Relaxed crystal structures

NaNH2 (I-4), relaxed in r2SCAN:
{"group": "I-4", "cell": {"a": 5.846, "c": 11.425}, "sites": [["Na", "2a", 0, 0, 0], ["Na", "2c", 0, 0.5, 0.25], ["Na", "4f", 0, 0.5, -0.009], ["N", "8g", 0.2285, 0.2517, 0.1154], ["H", "8g", 0.2419, 0.1531, 0.1891], ["H", "8g", 0.3661, 0.3585, 0.1233]]}

NaNH2 (P4222), relaxed in r2SCAN:
{"group": "P4_222", "cell": {"a": 5.856, "c": 5.773}, "sites": [["Na", "2a", 0, 0, 0], ["Na", "2d", 0, 0.5, 0.5], ["N", "4n", 0.2291, 0.2291, 0.25], ["H", "8p", 0.3693, 0.245, 0.3543]]}

NaPH2 (Fddd), relaxed in r2SCAN:
{"group": "Fddd", "origin": 1, "cell": {"a": 9.404, "b": 14.663, "c": 9.475}, "sites": [["Na", "16f", 0, 0.1319, 0], ["P", "16g", 0, 0, 0.2341], ["H", "32h", 0.0906, -0.0413, 0.3356]]}

NaPH2 (Cmcm), relaxed in r2SCAN:
{"group": "Cmcm", "cell": {"a": 4.472, "b": 11.254, "c": 5.776}, "sites": [["Na", "4c", 0, 0.6617, 0.25], ["P", "4c", 0, 0.3556, 0.25], ["H", "8g", 0.2331, 0.4417, 0.25]]}

NaNH2 (I-4), relaxed in r2SCAN:
{"group": "I-4", "cell": {"a": 7.812, "c": 6.412}, "sites": [["Na", "8g", 0.1053, 0.1826, -0.1485], ["N", "8g", 0.1241, 0.1862, 0.2277], ["H", "8g", 0.1148, 0.3167, 0.2194], ["H", "8g", 0.09, 0.1648, 0.3796]]}
